Relaxed crystal structures

KCr(SeO4)2 (C2/m), relaxed in r2SCAN:
{"group": "C2/m", "cell": {"a": 8.261, "b": 5.393, "c": 7.912, "beta": 95.54}, "sites": [["K", "2a", 0, 0, 0], ["Cr", "2c", 0, 0, 0.5], ["Se", "4i", 0.375, 0, 0.6975], ["O", "4i", 0.2374, 0, 0.5321], ["O", "4i", 0.311, 0, 0.8836], ["O", "8j", 0.0067, 0.2524, 0.318]]}

K2CrO3 (Cmcm), relaxed in r2SCAN:
{"group": "Cmcm", "cell": {"a": 11.576, "b": 6.55, "c": 5.665}, "sites": [["K", "8g", 0.1519, 0.7134, 0.25], ["Cr", "4c", 0, 0.1731, 0.25], ["O", "8g", 0.1249, 0.3141, 0.25], ["O", "4a", 0, 0, 0]]}

CrO(SeO3) (P21/m), relaxed in r2SCAN:
{"group": "P2_1/m", "cell": {"a": 4.433, "b": 5.793, "c": 6.473, "beta": 107.56}, "sites": [["Cr", "2a", 0, 0, 0], ["Se", "2e", 0.3863, 0.25, 0.6688], ["O", "2e", 0.2132, 0.25, 0.8842], ["O", "2e", 0.8775, 0.25, 0.1199], ["O", "4f", 0.3724, 0.5205, 0.259]]}

CrO(SeO3) (Pm), relaxed in r2SCAN:
{"group": "Pm", "cell": {"a": 5.083, "b": 6.384, "c": 4.912, "beta": 112.48}, "sites": [["Cr", "2c", 0, 0.231, 0], ["Se", "1a", 0.4628, 0, 0.9875], ["Se", "1b", 0.658, 0.5, 0.3728], ["O", "2c", 0.2548, 0.206, 0.801], ["O", "1a", 0.736, 0, 0.7953], ["O", "1a", 0.1911, 0, 0.2268], ["O", "2c", 0.7888, 0.2912, 0.2789], ["O", "1b", 0.3023, 0.5, 0.248], ["O", "1b", 0.7861, 0.5, 0.7449]]}

CrO2 (I-42d), relaxed in r2SCAN:
{"group": "I-42d", "cell": {"a": 5.043, "c": 7.932}, "sites": [["Cr", "4a", 0, 0, 0], ["O", "8d", 0.1427, 0.25, 0.125]]}
